Relaxed structures from a DFT study of these cases:
- solid Ga(C11H22N3Si2)(Me)2 (C11H22N3Si2 has SMILES C[Si](C)(C)[N-]c1cccc(N[Si](C)(C)C)n1); molecular crystal, 4 formula units per primitive cell, hypothetical packing copied from the Al analogue
- gaseous Ga(C11H22N3Si2)(Me)2 (C11H22N3Si2 has SMILES C[Si](C)(C)[N-]c1cccc(N[Si](C)(C)C)n1); 4 formula units per primitive cell, hypothetical packing copied from the Al analogue

They can include metastable forms, forms that only their symmetry keeps from distorting, and reference structures, such as a clean host or a free molecule. Many lattices were held, and may come from another functional.

The crystal (GaSi2C13H28N3), relaxed in rev-vdW-DF2 with the lattice free:
{"group": "P2_1/c", "cell": {"a": 6.336, "b": 13.489, "c": 22.348, "beta": 94.83}, "sites": [["C", "4e", 0.1068, 0.5025, 0.228], ["C", "4e", 0.1227, 0.6046, 0.396], ["C", "4e", 0.1404, 0.1468, 0.5967], ["C", "4e", 0.1454, 0.6822, 0.7407], ["C", "4e", 0.1496, 0.0527, 0.5697], ["C", "4e", 0.2124, 0.7356, 0.0649], ["C", "4e", 0.2504, 0.045, 0.5171], ["C", "4e", 0.3214, 0.5433, 0.8421], ["C", "4e", 0.3265, 0.2201, 0.5193], ["C", "4e", 0.3401, 0.1273, 0.4912], ["C", "4e", 0.3597, 0.1368, 0.195], ["C", "4e", 0.364, 0.548, 0.5657], ["C", "4e", 0.3672, 0.2046, 0.863], ["Ga", "4e", 0.1232, 0.1824, 0.1384], ["H", "4e", 0.0063, 0.7235, 0.7211], ["H", "4e", 0.0243, 0.5502, 0.2587], ["H", "4e", 0.0727, 0.5473, 0.427], ["H", "4e", 0.0772, 0.5116, 0.0894], ["H", "4e", 0.1035, 0.739, 0.5977], ["H", "4e", 0.125, 0.7368, 0.02], ["H", "4e", 0.1625, 0.5505, 0.1926], ["H", "4e", 0.2027, 0.5674, 0.3603], ["H", "4e", 0.2065, 0.6377, 0.7045], ["H", "4e", 0.2366, 0.6545, 0.4208], ["H", "4e", 0.2367, 0.1503, 0.8602], ["H", "4e", 0.2482, 0.0287, 0.7535], ["H", "4e", 0.254, 0.6582, 0.0759], ["H", "4e", 0.2595, 0.5271, 0.9951], ["H", "4e", 0.2655, 0.5315, 0.5238], ["H", "4e", 0.2685, 0.5326, 0.6036], ["H", "4e", 0.2686, 0.7364, 0.756], ["H", "4e", 0.2841, 0.0065, 0.3789], ["H", "4e", 0.297, 0.2206, 0.3632], ["H", "4e", 0.3364, 0.1631, 0.2407], ["H", "4e", 0.3748, 0.0555, 0.1965], ["H", "4e", 0.3872, 0.1337, 0.0221], ["H", "4e", 0.4095, 0.0003, 0.3106], ["H", "4e", 0.419, 0.1198, 0.45], ["H", "4e", 0.4283, 0.6015, 0.8617], ["H", "4e", 0.4511, 0.1978, 0.8219], ["H", "4e", 0.4904, 0.668, 0.3181], ["H", "4e", 0.4978, 0.502, 0.4301], ["N", "4e", 0.0536, 0.1741, 0.6476], ["N", "4e", 0.2287, 0.2278, 0.5705], ["N", "4e", 0.4091, 0.1949, 0.9966], ["Si", "4e", 0.0742, 0.5991, 0.8034], ["Si", "4e", 0.4499, 0.6809, 0.568]]}

A free molecule (13 C, 1 Ga, 28 H, 3 N and 2 Si atoms), relaxed in rev-vdW-DF2:
47
pbc="F F F"
H -1.606 -0.5 3.045
H -0.254 -2.575 2.896
H 1.23 -2.997 0.938
H -1.397 2 0.293
H -2.366 4.421 1.385
H -3.955 4.28 2.167
H -3.711 3.605 0.542
H -1.517 1.473 4.396
H -2.596 2.86 4.664
H -1.033 3.089 3.84
H -4.723 0.851 1.526
H -4.94 1.438 3.194
H -3.94 0.004 2.877
H 2.229 -1.342 -4.144
H 3.8 -2.158 -3.973
H 3.573 -0.527 -3.301
H 1.299 -4.357 -1.222
H 2.378 -4.619 -2.611
H 0.821 -3.782 -2.834
H 4.512 -1.543 -0.519
H 4.718 -3.199 -1.143
H 3.695 -2.903 0.281
H -1.324 -0.342 -2.988
H -0.253 0.506 -4.136
H -1.376 1.438 -3.126
H 2.543 2.003 -0.563
H 1.422 3.135 -1.371
H 2.632 2.255 -2.327
C -0.962 -0.674 2.186
C -0.195 -1.839 2.09
C -0.879 0.266 1.144
C 0.636 -2.087 1.004
N -1.586 1.448 1.129
N -0.074 0.027 0.091
N 1.397 -1.094 -1.17
C -3.232 3.754 1.523
C -1.89 2.407 3.949
C -4.214 0.997 2.491
C 3.08 -1.5 -3.461
C 1.677 -3.903 -2.151
C 3.993 -2.498 -0.699
C -0.713 0.56 -3.137
C 1.946 2.172 -1.47
C 0.688 -1.115 -0.019
Si -2.728 2.123 2.295
Si 2.513 -2.247 -1.834
Ga 0.679 0.687 -1.746
